Relaxed structures from a DFT study of SiF2 adsorbed on Si-terminated hexagonal MoSi2(10-11)

They can include metastable forms and reference structures, such as a clean host or a free molecule. Learned potentials proposed many of the starting structures, and made any amorphous part.

A slab (F2Mo18Si43), relaxed in rev-vdW-DF2 with the first 27 atoms held:
63
Lattice="10.3614 0 0 -1.1248 10.3002 0 0 0 22.5" pbc="T T F"
Si 4.466 0.665 6
Si 9.451 2.389 6.018
Si 7.545 4.098 6
Si 2.169 5.822 6.018
Si 0.262 7.532 6
Si 5.248 9.255 6.018
Si 1.502 1.751 6.596
Si 4.58 5.184 6.596
Si 7.659 8.617 6.596
Si 7.383 1.099 7.139
Mo 5.476 2.832 7.148
Si 0.1 4.532 7.139
Mo 8.555 6.265 7.148
Si 3.179 7.965 7.139
Mo 1.273 9.699 7.148
Mo 9.818 0.487 7.717
Mo 2.536 3.92 7.717
Mo 5.614 7.354 7.717
Si 3.408 1.566 8.296
Mo 8.417 3.292 8.287
Si 6.487 4.999 8.296
Mo 1.134 6.726 8.287
Si -0.796 8.433 8.296
Mo 4.213 10.159 8.287
Si 0.491 2.657 8.839
Si 3.57 6.09 8.839
Si 6.649 9.524 8.839
Si 1.395 0.37 9.374
Si 6.373 2.088 9.417
Si 4.459 3.821 9.355
Si 9.439 5.533 9.428
Si 7.547 7.238 9.373
Si 2.165 8.967 9.417
Si 8.773 1.478 10.06
Si 1.483 4.907 10.082
Si 4.566 8.342 10.08
Mo 2.373 2.549 10.511
Mo 5.422 5.987 10.475
Mo 8.499 9.427 10.484
Si 4.265 0.839 10.615
Si 7.351 4.27 10.603
Si 0.059 7.692 10.573
Mo 6.696 0.194 11.146
Mo 9.785 3.618 11.162
Mo 2.49 7.061 11.171
Mo 5.283 3.08 11.644
Mo 8.334 6.492 11.611
Mo 1.037 9.884 11.606
Si 0.276 1.26 11.843
Si 3.387 4.728 11.841
Si 6.466 8.152 11.853
Si 7.7 2.357 12.209
Si 0.361 5.862 12.239
Si 3.458 9.244 12.216
Si 1.435 3.529 12.8
Si 6.295 5.248 12.837
Si 4.559 6.909 12.83
Si 9.359 8.602 12.826
Si 8.739 0.027 12.86
Si 2.795 1.582 12.962
Si 4.832 2.533 13.992
F 5.581 1.376 14.831
F 4.412 3.557 15.16

A slab (F2Mo18Si43), relaxed in rev-vdW-DF2 with the first 27 atoms held:
63
Lattice="10.3614 0 0 -1.1248 10.3002 0 0 0 22.5" pbc="T T F"
Si 4.466 0.665 6
Si 9.451 2.389 6.018
Si 7.545 4.098 6
Si 2.169 5.822 6.018
Si 0.262 7.532 6
Si 5.248 9.255 6.018
Si 1.502 1.751 6.596
Si 4.58 5.184 6.596
Si 7.659 8.617 6.596
Si 7.383 1.099 7.139
Mo 5.476 2.832 7.148
Si 0.1 4.532 7.139
Mo 8.555 6.265 7.148
Si 3.179 7.965 7.139
Mo 1.273 9.699 7.148
Mo 9.818 0.487 7.717
Mo 2.536 3.92 7.717
Mo 5.614 7.354 7.717
Si 3.408 1.566 8.296
Mo 8.417 3.292 8.287
Si 6.487 4.999 8.296
Mo 1.134 6.726 8.287
Si -0.796 8.433 8.296
Mo 4.213 10.159 8.287
Si 0.491 2.657 8.839
Si 3.57 6.09 8.839
Si 6.649 9.524 8.839
Si 1.389 0.371 9.373
Si 6.368 2.1 9.417
Si 4.474 3.803 9.374
Si 9.452 5.521 9.416
Si 7.537 7.255 9.355
Si 2.156 8.967 9.428
Si 8.769 1.475 10.08
Si 1.49 4.911 10.061
Si 4.561 8.34 10.082
Mo 2.341 2.56 10.484
Mo 5.452 5.983 10.51
Mo 8.501 9.421 10.475
Si 4.263 0.826 10.573
Si 7.343 4.272 10.613
Si 0.068 7.703 10.602
Mo 9.774 3.627 11.146
Mo 6.694 0.194 11.171
Mo 2.502 7.051 11.162
Mo 5.24 3.018 11.607
Mo 8.361 6.513 11.642
Mo 1.051 9.925 11.611
Si 3.355 4.694 11.843
Si 6.465 8.161 11.841
Si 0.308 1.285 11.853
Si 7.662 2.378 12.216
Si 0.416 5.79 12.209
Si 3.44 9.295 12.24
Si 8.763 0.043 12.83
Si 3.202 1.735 12.826
Si 4.513 6.962 12.8
Si 9.375 8.681 12.836
Si 1.456 3.461 12.86
Si 5.877 5.016 12.961
Si 7.904 5.984 13.993
F 8.66 4.843 14.847
F 7.468 7.021 15.145

A slab (F2Mo18Si43), relaxed in rev-vdW-DF2 with the first 27 atoms held:
63
Lattice="10.3614 0 0 -1.1248 10.3002 0 0 0 22.5" pbc="T T F"
Si 4.466 0.665 6
Si 9.451 2.389 6.018
Si 7.545 4.098 6
Si 2.169 5.822 6.018
Si 0.262 7.532 6
Si 5.248 9.255 6.018
Si 1.502 1.751 6.596
Si 4.58 5.184 6.596
Si 7.659 8.617 6.596
Si 7.383 1.099 7.139
Mo 5.476 2.832 7.148
Si 0.1 4.532 7.139
Mo 8.555 6.265 7.148
Si 3.179 7.965 7.139
Mo 1.273 9.699 7.148
Mo 9.818 0.487 7.717
Mo 2.536 3.92 7.717
Mo 5.614 7.354 7.717
Si 3.408 1.566 8.296
Mo 8.417 3.292 8.287
Si 6.487 4.999 8.296
Mo 1.134 6.726 8.287
Si -0.796 8.433 8.296
Mo 4.213 10.159 8.287
Si 0.491 2.657 8.839
Si 3.57 6.09 8.839
Si 6.649 9.524 8.839
Si 1.387 0.378 9.372
Si 6.358 2.108 9.433
Si 4.473 3.81 9.365
Si 9.422 5.525 9.434
Si 7.549 7.229 9.377
Si 2.164 8.98 9.424
Si 8.752 1.507 10.136
Si 1.48 4.924 10.093
Si 4.569 8.344 10.075
Mo 2.33 2.562 10.482
Mo 5.428 5.989 10.459
Mo 8.497 9.423 10.468
Si 4.269 0.849 10.582
Si 0.071 7.718 10.567
Si 7.375 4.21 10.664
Mo 6.704 0.175 11.163
Mo 9.849 3.633 11.244
Mo 2.507 7.082 11.162
Mo 5.235 3.067 11.601
Mo 8.336 6.479 11.626
Mo 1.058 9.915 11.609
Si 0.306 1.239 11.808
Si 3.41 4.749 11.821
Si 6.485 8.142 11.837
Si 0.404 5.943 12.236
Si 3.466 9.292 12.226
Si 7.482 2.269 12.472
Si 3.233 1.722 12.833
Si 1.592 3.499 12.841
Si 6.238 5.186 12.807
Si 4.556 6.915 12.814
Si 9.39 8.6 12.823
Si 7.645 10.293 12.831
Si 9.21 3.292 13.688
F 8.823 4.548 14.626
F 9.884 2.324 14.798

A slab (F2Mo18Si43), relaxed in rev-vdW-DF2 with the first 27 atoms held:
63
Lattice="10.3614 0 0 -1.1248 10.3002 0 0 0 22.5" pbc="T T F"
Si 4.466 0.665 6
Si 9.451 2.389 6.018
Si 7.545 4.098 6
Si 2.169 5.822 6.018
Si 0.262 7.532 6
Si 5.248 9.255 6.018
Si 1.502 1.751 6.596
Si 4.58 5.184 6.596
Si 7.659 8.617 6.596
Si 7.383 1.099 7.139
Mo 5.476 2.832 7.148
Si 0.1 4.532 7.139
Mo 8.555 6.265 7.148
Si 3.179 7.965 7.139
Mo 1.273 9.699 7.148
Mo 9.818 0.487 7.717
Mo 2.536 3.92 7.717
Mo 5.614 7.354 7.717
Si 3.408 1.566 8.296
Mo 8.417 3.292 8.287
Si 6.487 4.999 8.296
Mo 1.134 6.726 8.287
Si -0.796 8.433 8.296
Mo 4.213 10.159 8.287
Si 0.491 2.657 8.839
Si 3.57 6.09 8.839
Si 6.649 9.524 8.839
Si 1.393 0.372 9.371
Si 6.367 2.093 9.443
Si 4.465 3.796 9.387
Si 9.452 5.539 9.428
Si 7.55 7.238 9.378
Si 2.161 8.959 9.418
Si 8.784 1.474 10.07
Si 1.503 4.913 10.078
Si 4.596 8.33 10.058
Mo 2.369 2.556 10.48
Mo 5.422 5.974 10.491
Mo 8.479 9.425 10.498
Si 4.258 0.823 10.557
Si 7.361 4.292 10.562
Si 0.065 7.703 10.583
Mo 9.817 3.626 11.165
Mo 2.501 7.052 11.167
Mo 6.688 0.202 11.279
Mo 8.34 6.482 11.616
Mo 1.053 9.911 11.604
Mo 5.298 3.012 11.664
Si 0.292 1.253 11.848
Si 3.436 4.718 11.85
Si 6.464 8.132 11.862
Si 3.433 9.175 12.145
Si 7.774 2.505 12.187
Si 0.371 5.858 12.232
Si 3.053 1.691 12.825
Si 1.541 3.525 12.833
Si 6.297 5.156 12.85
Si 9.399 8.599 12.833
Si 8.782 0.019 12.892
Si 4.596 6.884 12.863
Si 5.73 1.149 13.487
F 4.966 0.095 14.5
F 6.641 1.83 14.659

A slab (F2Mo18Si43), relaxed in rev-vdW-DF2 with the first 27 atoms held:
63
Lattice="10.3614 0 0 -1.1248 10.3002 0 0 0 22.5" pbc="T T F"
Si 4.466 0.665 6
Si 9.451 2.389 6.018
Si 7.545 4.098 6
Si 2.169 5.822 6.018
Si 0.262 7.532 6
Si 5.248 9.255 6.018
Si 1.502 1.751 6.596
Si 4.58 5.184 6.596
Si 7.659 8.617 6.596
Si 7.383 1.099 7.139
Mo 5.476 2.832 7.148
Si 0.1 4.532 7.139
Mo 8.555 6.265 7.148
Si 3.179 7.965 7.139
Mo 1.273 9.699 7.148
Mo 9.818 0.487 7.717
Mo 2.536 3.92 7.717
Mo 5.614 7.354 7.717
Si 3.408 1.566 8.296
Mo 8.417 3.292 8.287
Si 6.487 4.999 8.296
Mo 1.134 6.726 8.287
Si -0.796 8.433 8.296
Mo 4.213 10.159 8.287
Si 0.491 2.657 8.839
Si 3.57 6.09 8.839
Si 6.649 9.524 8.839
Si 1.385 0.376 9.373
Si 6.354 2.085 9.421
Si 4.465 3.806 9.382
Si 9.451 5.542 9.425
Si 7.545 7.236 9.381
Si 2.162 8.988 9.419
Si 8.772 1.47 10.078
Si 1.49 4.909 10.082
Si 4.556 8.344 10.075
Mo 2.336 2.559 10.477
Si 7.371 4.245 10.502
Mo 8.496 9.421 10.479
Si 4.274 0.834 10.585
Mo 5.423 5.975 10.573
Si 0.059 7.712 10.578
Mo 2.454 7.084 11.13
Mo 6.709 0.18 11.209
Mo 9.789 3.616 11.174
Mo 5.263 3.023 11.605
Mo 8.354 6.468 11.618
Mo 1.056 9.927 11.605
Si 0.317 1.277 11.837
Si 6.464 8.121 11.811
Si 3.389 4.716 11.858
Si 7.655 2.434 12.221
Si 0.396 5.848 12.221
Si 3.427 9.292 12.264
Si 3.214 1.732 12.82
Si 1.515 3.47 12.832
Si 6.594 4.932 12.792
Si 4.375 7.027 12.768
Si 9.411 8.6 12.816
Si 7.635 10.28 12.825
Si 5.38 5.897 14.557
F 4.486 4.933 15.472
F 6.164 6.837 15.593
